Relaxed structures: AlAs0.625P0.375/In0.0625Ga0.9375P on AlAs0.625P0.375(001)

Each layer is strained to the substrate's lattice, and an alloy is one quasirandom cell.

Bulk In0.0625Ga0.9375P, strained in its (001) plane (In0.0625Ga0.9375P), relaxed in r2SCAN+rVV10:
{"group": "P-4m2", "cell": {"a": 7.905, "c": 10.698}, "sites": [["Ga", "1a", 0, 0, 0], ["Ga", "1c", 0.5, 0.5, 0.5], ["Ga", "1d", 0, 0, 0.5], ["Ga", "2g", 0, 0.5, 0.0006], ["Ga", "2g", 0, 0.5, 0.5005], ["Ga", "8l", 0.2479, 0.248, 0.2523], ["In", "1b", 0.5, 0.5, 0], ["P", "4j", 0, 0.2483, 0.3774], ["P", "4j", 0, 0.25, 0.8749], ["P", "4k", 0.2382, 0.5, 0.1327], ["P", "4k", 0.25, 0.5, 0.625]]}

A superlattice of the two layers (24 Al, 17 As, 22 Ga, 2 In and 31 P atoms), relaxed in r2SCAN:
96
Lattice="7.9055 0 0 0 7.9055 0 0 0 32.8057" pbc="T T T"
Al 3.953 0 0.678
Al 0 3.962 0.668
Al 3.953 3.952 0.703
Al 0 7.895 0.677
As 1.97 3.962 2.101
As 5.935 3.962 2.101
As 1.979 7.896 2.109
As 5.927 7.896 2.109
Al 1.974 1.984 3.513
Al 5.931 1.984 3.513
Al 2.012 5.92 3.545
Al 5.893 5.92 3.545
As 0 1.996 4.939
As 3.953 1.995 4.933
As 0 5.911 4.934
P 3.953 5.909 4.916
Al 3.953 4.003 6.344
Al 0 7.904 6.319
Al 3.953 7.854 6.267
Al 0 3.957 6.395
P 1.991 3.97 7.708
P 5.914 3.97 7.708
As 1.991 7.891 7.707
As 5.914 7.891 7.707
Al 2.021 2.019 9.06
Al 5.885 2.019 9.06
Al 1.976 5.889 9.104
Al 5.929 5.889 9.104
As 0 1.989 10.445
P 3.953 1.983 10.427
P 0 5.914 10.44
P 3.953 5.924 10.425
Al 3.953 3.956 11.746
Al 0 4.002 11.835
Al 0 7.854 11.812
Al 3.953 7.903 11.757
As 2.017 3.971 13.203
As 5.889 3.971 13.203
As 1.996 7.888 13.22
As 5.909 7.888 13.22
Al 2.001 1.99 14.609
Al 5.905 1.99 14.609
Al 2.054 5.916 14.666
Al 5.851 5.916 14.666
As 0 2.074 15.97
As 0 5.834 15.965
As 3.953 1.971 16.071
P 3.953 5.932 16.093
Ga 0 3.959 17.493
Ga 3.953 3.988 17.469
In 0 7.904 17.482
Ga 3.953 7.869 17.481
P 1.983 3.96 18.816
P 5.923 3.96 18.816
P 2.072 7.898 18.894
P 5.834 7.898 18.894
Ga 2.001 1.991 20.166
Ga 5.905 1.991 20.166
Ga 1.992 5.915 20.179
Ga 5.914 5.915 20.18
P 0 1.976 21.469
P 3.953 1.988 21.508
P 0 5.929 21.486
P 3.953 5.917 21.511
Ga 0 0.003 22.812
Ga 3.953 0 22.821
Ga 0 3.949 22.807
Ga 3.953 3.952 22.815
P 1.975 0.001 24.147
P 5.93 0.001 24.147
P 1.988 3.951 24.121
P 5.917 3.951 24.121
Ga 1.991 1.993 25.456
Ga 5.914 1.993 25.456
Ga 1.991 5.912 25.455
Ga 5.914 5.912 25.455
P 0 2.068 26.733
P 0 5.835 26.733
P 3.953 1.975 26.811
P 3.953 5.929 26.812
Ga 0 3.952 28.14
Ga 3.953 3.951 28.145
In 0 7.905 28.149
Ga 3.953 0.001 28.151
P 1.977 3.951 29.478
P 5.928 3.951 29.478
P 2.072 0.001 29.562
P 5.834 0.001 29.562
Ga 1.993 1.993 30.841
Ga 5.913 1.993 30.841
Ga 1.998 5.911 30.833
Ga 5.908 5.911 30.833
P 0 5.93 32.141
P 0 1.975 32.159
P 3.953 1.994 32.186
P 3.953 5.91 32.185
